Relaxed point defects in AgInHg3S4Te (P1)

Each is one defect in a periodic cell, named by the atoms that it adds and removes. Nearby atoms may have rearranged, and its site needn't be the most stable one. Unless it was free, the lattice is the bulk crystal's, which may come from another functional.

One Ag vacancy (Ag5Hg18In6S24Te6), relaxed in r2SCAN+rVV10:
59
Lattice="-3.582 -3.1162 10.105 -8.6108 5.1577 -5.0608 -19.5541 -4.0457 -10.1217" pbc="T T T"
In -25.93 -0.549 -12.242
Te -23.364 -1.123 -11.302
Hg -22.085 1.342 -11.027
S -19.584 0.888 -10.465
Ag -18.373 3.115 -10.111
S -20.744 -2.91 -8.469
Hg -23.067 -2.144 -8.498
Hg -19.597 -0.705 -8.477
Hg -27.072 -0.53 -8.436
S -17.236 -0.783 -7.31
S -24.653 -0.701 -7.266
In -16.141 1.431 -7.159
Te -20.82 0.957 -6.391
Te -13.493 1.141 -6.286
Hg -20.804 -3.715 -6.073
Hg -12.033 3.687 -5.841
S -18.324 -4.242 -5.421
S -9.648 3.017 -5.37
Ag -24.436 -2.035 -5.075
Ag -17.118 -2.013 -5.082
S -29.562 -2.365 -4.234
S -22.059 -2.407 -4.249
S -14.755 -2.412 -4.223
Hg -20.739 -0.183 -3.787
Hg -13.387 -0.238 -3.816
Hg -9.917 1.56 -3.363
S -25.623 -0.708 -3.254
S -18.324 -0.698 -3.284
S -10.982 -0.715 -3.255
Hg -17.141 1.535 -3.3
S -14.78 1.249 -2.227
S -7.523 1.285 -2.181
S -23.327 -5.886 -2.076
In -22.184 -3.697 -2.13
In -14.85 -3.672 -2.081
Te -19.565 -4.164 -1.235
Te -11.102 2.941 -1.153
Hg -18.323 -1.637 -0.921
Hg -11.024 -1.644 -0.877
S -8.537 -2.242 -0.362
S -15.849 -2.209 -0.337
Ag -14.643 0.027 0.007
Ag -7.282 -0.036 -0.005
S -12.292 -0.373 0.901
S -19.593 -0.341 0.863
S -4.935 -0.325 0.897
Hg -19.441 -5.539 1.323
Hg -10.972 1.839 1.575
Hg -15.951 -3.592 1.805
S -8.551 1.244 1.815
S -15.814 1.352 1.826
S -13.535 -3.9 2.839
In -12.423 -1.689 3.011
In -5.068 -1.683 2.967
Te -9.794 -2.189 3.858
Hg -8.629 0.374 4.248
S -6.118 -0.197 4.684
Hg -9.613 -3.306 6.53
Hg -6.001 -1.551 6.81
